Relaxed point defects in CaTaO2N (P212121)

Each is one defect in a periodic cell, named by the atoms that it adds and removes. Nearby atoms may have rearranged, and its site needn't be the most stable one. Unless it was free, the lattice is the bulk crystal's, which may come from another functional.

F in place of one O atom (Ca40FN40O79Ta40, charge +1), relaxed in r2SCAN:
200
Lattice="5.6631 7.8047 -11.0941 5.6631 -7.8047 -11.0941 -11.3263 7.8047 -5.5471" pbc="T T T"
O 1.175 7.449 -25.205
O 4.026 4.25 -24.684
Ca 2.608 5.834 -23.656
Ta -0.221 7.751 -23.661
Ta 5.75 3.892 -23.626
O 0.186 5.887 -23.073
N 1.605 3.558 -22.36
N 10.102 0.343 -21.997
N -1.207 8.156 -22.022
O -1.19 3.548 -21.907
O 4.468 3.55 -21.909
O -2.704 5.842 -21.299
O 2.949 5.864 -21.307
Ca 5.873 1.935 -20.851
Ta -2.919 3.908 -20.857
Ta 2.74 3.916 -20.854
Ta 8.522 0.011 -20.837
Ca -0.236 5.829 -20.754
Ta -2.716 7.814 -20.773
Ta -2.921 11.715 -20.848
O 2.699 1.946 -20.314
O 8.359 1.926 -20.308
O -2.956 9.748 -20.313
O 6.836 -0.361 -19.706
O 1.187 7.467 -19.749
N 6.898 4.241 -19.575
N 1.228 4.257 -19.585
N 4.049 -0.353 -19.244
N 9.651 -0.408 -19.243
N -1.596 7.45 -19.247
O -1.641 4.267 -19.133
O 4.03 4.277 -19.138
O -0.142 1.96 -18.522
O 5.518 1.961 -18.518
O -0.142 9.767 -18.513
Ca 8.201 -1.947 -18.092
Ta 0.08 3.896 -18.087
Ta 5.751 3.897 -18.07
Ca -3.074 5.89 -18.104
Ta -0.078 -0.003 -17.966
Ta 5.567 -0.005 -17.976
Ca -2.591 1.977 -17.966
Ca 3.07 1.976 -17.972
Ca 8.703 1.998 -17.972
Ca 2.591 5.844 -18.045
Ta -0.092 7.8 -17.974
Ca -2.597 9.778 -17.977
O 5.783 -1.948 -17.539
O 0.144 5.864 -17.543
O 5.815 5.864 -17.519
O -4.032 0.364 -16.91
O 1.633 0.372 -16.921
O 7.296 0.36 -16.923
O -4.023 8.167 -16.909
O 1.65 8.154 -16.934
N -4.058 3.547 -16.816
N 7.263 3.548 -16.804
N 1.606 3.556 -16.812
N -4.061 11.345 -16.814
N -1.229 0.353 -16.462
N 4.43 0.352 -16.47
N -1.224 8.155 -16.468
O -1.188 3.541 -16.356
O 4.471 3.538 -16.358
O -1.196 11.348 -16.361
O 2.969 -1.961 -15.753
O -2.693 5.845 -15.756
O 2.977 5.842 -15.731
Ca -5.417 1.948 -15.336
Ca 0.24 1.925 -15.306
Ca 5.913 1.908 -15.312
Ta -2.919 3.912 -15.318
Ta 2.745 3.895 -15.306
Ca -5.435 9.724 -15.308
Ca 0.237 9.739 -15.314
Ta -2.924 11.704 -15.315
Ca -0.242 -1.98 -15.187
Ca 5.436 -1.962 -15.199
Ta -2.737 0.01 -15.204
Ta 2.915 0 -15.196
Ca -5.907 5.823 -15.189
Ca -0.239 5.823 -15.21
Ca 5.418 5.817 -15.18
Ta -2.758 7.809 -15.213
Ta 2.915 7.809 -15.196
Ca -5.921 13.6 -15.232
O -2.969 1.942 -14.761
O 2.691 1.939 -14.753
O -2.965 9.741 -14.757
O 1.191 -0.368 -14.147
O 6.861 -0.354 -14.138
O -4.47 7.435 -14.149
O 1.191 7.438 -14.149
N 1.229 -3.552 -14.035
N 6.887 -3.551 -14.042
N -4.434 4.244 -14.037
N 1.227 4.26 -14.039
N 6.892 4.252 -14.032
N -4.44 12.059 -14.042
N -1.612 -0.357 -13.693
N 4.058 -0.362 -13.696
N -1.612 7.434 -13.696
N 4.05 7.463 -13.682
O 4.019 -3.548 -13.584
O -1.645 4.247 -13.575
O 4.025 4.265 -13.583
O 5.523 -5.844 -12.961
O -5.812 1.936 -12.99
O -0.134 1.96 -12.972
O 5.52 1.957 -12.974
O -5.797 9.767 -12.967
O -0.133 9.757 -12.975
Ca 2.587 5.867 -12.558
Ta 5.75 -3.898 -12.536
Ca 2.584 -1.92 -12.535
Ca -2.537 2.057 -12.45
Ta -5.576 3.878 -12.532
Ta 0.097 3.905 -12.532
Ta 5.743 3.888 -12.537
Ca -3.086 5.874 -12.54
Ta -0.123 7.789 -12.451
Ta -5.576 11.706 -12.537
Ca 3.079 -5.803 -12.443
Ta -0.102 -0.004 -12.413
Ta 5.575 -0.009 -12.432
Ca 3.066 1.961 -12.416
Ta -5.751 7.794 -12.419
Ca -2.601 9.787 -12.418
O 0.13 -1.946 -11.984
O 5.803 -1.943 -11.98
O -5.53 5.852 -11.991
O 0.149 5.863 -11.978
O 5.801 5.863 -11.996
F -3.997 0.444 -11.419
O 1.622 0.36 -11.366
O -4.026 8.167 -11.378
O 1.651 8.165 -11.367
N 1.599 -4.268 -11.261
N -4.065 3.521 -11.263
N 1.607 3.536 -11.266
N 4.428 0.348 -10.926
N -1.252 0.354 -10.918
N -6.887 8.153 -10.914
N -1.231 8.153 -10.925
O 4.467 -4.264 -10.814
O -6.86 3.542 -10.818
O -1.197 3.539 -10.815
O 4.477 3.553 -10.801
O 2.958 -1.966 -10.195
O -8.367 5.849 -10.2
O -2.71 5.837 -10.2
O 2.954 5.841 -10.213
Ta 2.744 -3.904 -9.763
Ca 0.242 1.925 -9.767
Ta -2.926 3.899 -9.754
Ta 2.735 3.901 -9.758
Ca -5.421 9.733 -9.767
Ca -5.454 1.938 -9.742
Ca -5.9 5.825 -9.65
Ta -2.75 7.808 -9.653
Ca -0.215 -2.001 -9.643
Ta -2.687 -0.016 -9.55
Ta 2.918 0.001 -9.647
Ca -0.257 5.822 -9.645
Ta -8.396 7.809 -9.634
O -2.968 1.93 -9.204
O 2.7 1.941 -9.207
O -8.628 9.749 -9.209
O 1.191 -0.367 -8.595
O -4.478 7.446 -8.599
N 1.218 4.248 -8.494
N -4.441 4.253 -8.491
N -1.592 -0.387 -8.104
N 4.061 -0.357 -8.147
N -7.27 7.447 -8.137
O 4.026 -3.557 -8.042
O -7.301 4.267 -8.043
O -1.647 4.257 -8.043
O 4.023 4.274 -8.031
O -0.153 1.95 -7.435
Ca 2.612 -1.946 -6.992
Ta -5.578 3.9 -6.98
Ta 0.078 3.886 -6.984
Ca -8.735 5.869 -6.984
Ca -3.07 5.875 -6.995
Ca 3.09 1.988 -6.87
Ta -0.037 0.003 -6.831
Ca -2.582 1.984 -6.849
O -5.527 5.866 -6.432
O 1.649 0.387 -5.828
N 1.602 3.547 -5.721
N -4.061 3.552 -5.716
N -1.211 0.351 -5.359
O -1.195 3.53 -5.27
O -8.374 5.845 -4.643
Ca 0.242 1.936 -4.196
Ta -2.921 3.914 -4.212
O -2.973 1.94 -3.675
O 1.185 -0.354 -3.05
Ta -0.085 -0.007 -1.336
